Relaxed surfaces of IrCu7Ga2Au2Pt4 (P2/m)

Miller indices refer to the conventional cell with roughly a = 7.8 Å, b = 3.7 Å, c = 7.6 Å, beta = 90.9°. A slab's termination, or an adsorbate's site, needn't be the most stable one. Unless it was free, the lattice is the bulk crystal's, which may come from another functional.

A (21-2) slab (8 Au, 28 Cu, 8 Ga, 4 Ir and 16 Pt atoms), relaxed in RPBE:
64
Lattice="10.8603 0 0 -5.4496 9.5469 0 0 0 21.1932" pbc="T T F"
Au 9.317 2.381 6.828
Ga 3.949 7.094 7.122
Ga 1.323 2.364 7.203
Cu 7.983 4.775 7.248
Au -4.116 7.224 7.173
Cu 2.691 9.511 7.241
Cu 5.428 0.05 7.265
Ir 0.115 0.16 7.337
Pt 3.967 2.337 7.343
Cu 6.642 2.413 7.297
Cu 2.575 4.696 7.287
Pt -0.164 4.768 7.283
Pt 5.214 4.824 7.303
Cu -1.348 7.149 7.311
Pt 1.299 7.217 7.263
Cu -2.703 9.524 7.335
Ir 8.3 1.664 9.305
Ga 1.342 8.602 9.423
Cu 2.767 1.516 9.515
Cu 5.484 1.542 9.455
Pt 1.316 3.789 9.481
Cu 4.026 3.83 9.515
Ga -1.329 3.897 9.461
Pt -2.675 6.3 9.473
Cu 0.016 6.256 9.506
Pt 2.711 6.262 9.484
Cu 5.434 6.319 9.484
Cu -3.994 8.719 9.486
Au 4.108 8.697 9.479
Pt -1.286 8.76 9.466
Cu 0.114 1.455 9.573
Au 6.685 3.91 9.601
Au 7.009 0.638 11.592
Cu 2.72 3.094 11.62
Ga 4.163 0.652 11.732
Cu 9.668 0.719 11.679
Pt 1.518 0.759 11.713
Cu 0.067 3.033 11.678
Cu 8.211 3.007 11.738
Pt -1.329 5.335 11.727
Cu 1.379 5.377 11.707
Au 4.137 5.398 11.715
Cu -2.631 7.84 11.687
Pt 0.059 7.796 11.72
Cu 2.81 7.777 11.709
Pt 5.534 7.833 11.709
Ga 6.903 5.494 11.77
Ir 5.394 2.885 11.888
Pt -1.132 2.212 13.85
Cu 7.052 2.136 13.897
Ir 2.719 4.388 13.856
Cu 8.266 4.498 13.928
Cu 0.087 4.572 13.858
Pt -3.914 6.878 13.93
Cu -1.267 6.947 13.882
Pt -2.451 9.328 13.91
Cu 0.261 9.321 13.945
Pt 3.031 9.272 13.89
Cu -5.191 9.4 13.906
Ga 1.511 2.185 13.99
Cu 5.553 4.585 13.952
Au 1.5 6.872 14.02
Ga 4.296 7.001 14.071
Au 4.377 2.168 14.365

A (21-2) slab with C added as an adsorbate (8 Au, 1 C, 28 Cu, 8 Ga, 4 Ir and 16 Pt atoms), relaxed in RPBE with the first 32 atoms held:
65
Lattice="10.8603 0 0 5.4107 9.5469 0 0 0 21.1932" pbc="T T F"
Au 9.317 2.381 5.578
Ga 14.809 7.094 5.872
Au 6.744 7.224 5.923
Cu 5.428 0.05 6.015
Cu 6.642 2.413 6.047
Ga 12.183 2.364 5.953
Cu 13.436 4.696 6.037
Cu 7.983 4.775 5.998
Pt 10.696 4.768 6.033
Pt 12.159 7.217 6.013
Cu 13.552 9.511 5.991
Ir 0.115 0.16 6.087
Pt 3.967 2.337 6.093
Pt 5.214 4.824 6.053
Cu 9.512 7.149 6.061
Cu 8.158 9.524 6.085
Ir 8.3 1.664 8.055
Cu 5.484 1.542 8.205
Pt 12.177 3.789 8.231
Ga 9.532 3.897 8.211
Cu 5.434 6.319 8.234
Pt 8.185 6.3 8.223
Pt 13.571 6.262 8.234
Ga 12.202 8.602 8.173
Cu 6.866 8.719 8.236
Au 14.968 8.697 8.229
Pt 9.574 8.76 8.216
Cu 2.767 1.516 8.265
Cu 10.974 1.455 8.323
Cu 4.026 3.83 8.265
Cu 10.876 6.256 8.256
Au 6.685 3.91 8.351
Au 7.004 0.64 10.337
Pt 1.524 0.737 10.441
Cu 9.674 0.727 10.422
Cu 10.949 3.045 10.44
Cu 2.743 3.089 10.394
Cu 12.206 5.382 10.43
Pt 5.543 7.812 10.439
Cu 8.23 7.824 10.434
Ga 4.174 0.676 10.486
Cu 8.225 2.999 10.484
Pt 9.516 5.34 10.48
Au 4.084 5.389 10.535
Ga 6.859 5.446 10.541
Pt 10.911 7.802 10.475
Cu 13.667 7.786 10.457
Ir 5.425 2.917 10.647
Pt 9.725 2.221 12.602
Cu 10.901 4.591 12.634
Cu 9.599 6.944 12.637
Pt 13.87 9.318 12.638
Cu 5.663 9.394 12.645
Ga 1.453 2.083 12.701
Cu 7.082 2.129 12.651
Ir 2.664 4.318 12.748
Cu 8.253 4.495 12.684
Pt 6.947 6.862 12.676
Au 12.398 6.857 12.746
Pt 8.412 9.324 12.656
Cu 11.125 9.283 12.716
Ga 4.343 7.148 12.776
Cu 5.595 4.545 12.896
Au 4.47 2.048 13.214
C 3.969 4.055 13.933

A (21-2) slab with C added as an adsorbate (8 Au, 1 C, 28 Cu, 8 Ga, 4 Ir and 16 Pt atoms), relaxed in RPBE with the first 32 atoms held:
65
Lattice="10.8603 0 0 5.4107 9.5469 0 0 0 21.1932" pbc="T T F"
Au 9.317 2.381 5.578
Ga 14.809 7.094 5.872
Au 6.744 7.224 5.923
Cu 5.428 0.05 6.015
Cu 6.642 2.413 6.047
Ga 12.183 2.364 5.953
Cu 13.436 4.696 6.037
Cu 7.983 4.775 5.998
Pt 10.696 4.768 6.033
Pt 12.159 7.217 6.013
Cu 13.552 9.511 5.991
Ir 0.115 0.16 6.087
Pt 3.967 2.337 6.093
Pt 5.214 4.824 6.053
Cu 9.512 7.149 6.061
Cu 8.158 9.524 6.085
Ir 8.3 1.664 8.055
Cu 5.484 1.542 8.205
Pt 12.177 3.789 8.231
Ga 9.532 3.897 8.211
Cu 5.434 6.319 8.234
Pt 8.185 6.3 8.223
Pt 13.571 6.262 8.234
Ga 12.202 8.602 8.173
Cu 6.866 8.719 8.236
Au 14.968 8.697 8.229
Pt 9.574 8.76 8.216
Cu 2.767 1.516 8.265
Cu 10.974 1.455 8.323
Cu 4.026 3.83 8.265
Cu 10.876 6.256 8.256
Au 6.685 3.91 8.351
Au 7.007 0.684 10.348
Cu 2.713 3.067 10.316
Pt 1.531 0.724 10.433
Cu 9.676 0.729 10.411
Cu 10.969 3.043 10.441
Cu 12.254 5.395 10.429
Pt 5.566 7.814 10.426
Cu 8.273 7.841 10.435
Ga 4.169 0.656 10.48
Cu 8.232 3.026 10.489
Pt 9.578 5.34 10.482
Au 4.111 5.404 10.527
Ga 6.929 5.498 10.506
Pt 10.971 7.797 10.467
Cu 13.689 7.782 10.477
Ir 5.336 2.903 10.727
Pt 9.786 2.219 12.595
Cu 9.637 6.952 12.631
Pt 13.921 9.325 12.639
Cu 5.705 9.38 12.642
Ga 1.532 1.988 12.729
Cu 7.144 2.169 12.677
Ir 2.987 4.051 12.689
Cu 8.332 4.505 12.688
Cu 10.991 4.602 12.653
Pt 7.022 6.879 12.664
Pt 8.473 9.335 12.672
Cu 11.174 9.327 12.67
Cu 5.677 4.577 12.758
Ga 4.443 7.156 12.775
Au 12.398 7.002 12.865
Au 4.609 2.017 13.362
C 12.698 5.076 13.564

A (21-2) slab with C added as an adsorbate (8 Au, 1 C, 28 Cu, 8 Ga, 4 Ir and 16 Pt atoms), relaxed in RPBE with the first 32 atoms held:
65
Lattice="10.8603 0 0 5.4107 9.5469 0 0 0 21.1932" pbc="T T F"
Au 9.317 2.381 5.578
Ga 14.809 7.094 5.872
Au 6.744 7.224 5.923
Cu 5.428 0.05 6.015
Cu 6.642 2.413 6.047
Ga 12.183 2.364 5.953
Cu 13.436 4.696 6.037
Cu 7.983 4.775 5.998
Pt 10.696 4.768 6.033
Pt 12.159 7.217 6.013
Cu 13.552 9.511 5.991
Ir 0.115 0.16 6.087
Pt 3.967 2.337 6.093
Pt 5.214 4.824 6.053
Cu 9.512 7.149 6.061
Cu 8.158 9.524 6.085
Ir 8.3 1.664 8.055
Cu 5.484 1.542 8.205
Pt 12.177 3.789 8.231
Ga 9.532 3.897 8.211
Cu 5.434 6.319 8.234
Pt 8.185 6.3 8.223
Pt 13.571 6.262 8.234
Ga 12.202 8.602 8.173
Cu 6.866 8.719 8.236
Au 14.968 8.697 8.229
Pt 9.574 8.76 8.216
Cu 2.767 1.516 8.265
Cu 10.974 1.455 8.323
Cu 4.026 3.83 8.265
Cu 10.876 6.256 8.256
Au 6.685 3.91 8.351
Au 7.016 0.644 10.342
Cu 9.677 0.711 10.426
Cu 10.946 3.036 10.43
Cu 2.732 3.092 10.405
Cu 12.23 5.387 10.42
Cu 8.222 7.835 10.43
Ga 4.162 0.656 10.473
Pt 1.518 0.757 10.461
Cu 8.233 3.004 10.486
Pt 9.545 5.334 10.477
Au 4.076 5.355 10.52
Ga 6.908 5.492 10.504
Pt 5.524 7.802 10.456
Pt 10.907 7.813 10.466
Cu 13.665 7.77 10.456
Ir 5.399 2.903 10.626
Cu 7.083 2.143 12.645
Pt 9.756 2.199 12.597
Cu 11.011 4.555 12.579
Cu 9.586 6.945 12.626
Pt 13.893 9.278 12.635
Ga 1.513 2.167 12.715
Cu 5.64 4.535 12.703
Cu 8.307 4.491 12.677
Pt 6.948 6.861 12.672
Au 12.335 6.892 12.729
Pt 8.391 9.32 12.654
Cu 11.121 9.325 12.685
Cu 5.669 9.374 12.658
Ga 4.3 7.023 12.801
Au 4.415 2.12 13.072
Ir 2.819 4.494 13.139
C 2.902 4.378 14.834
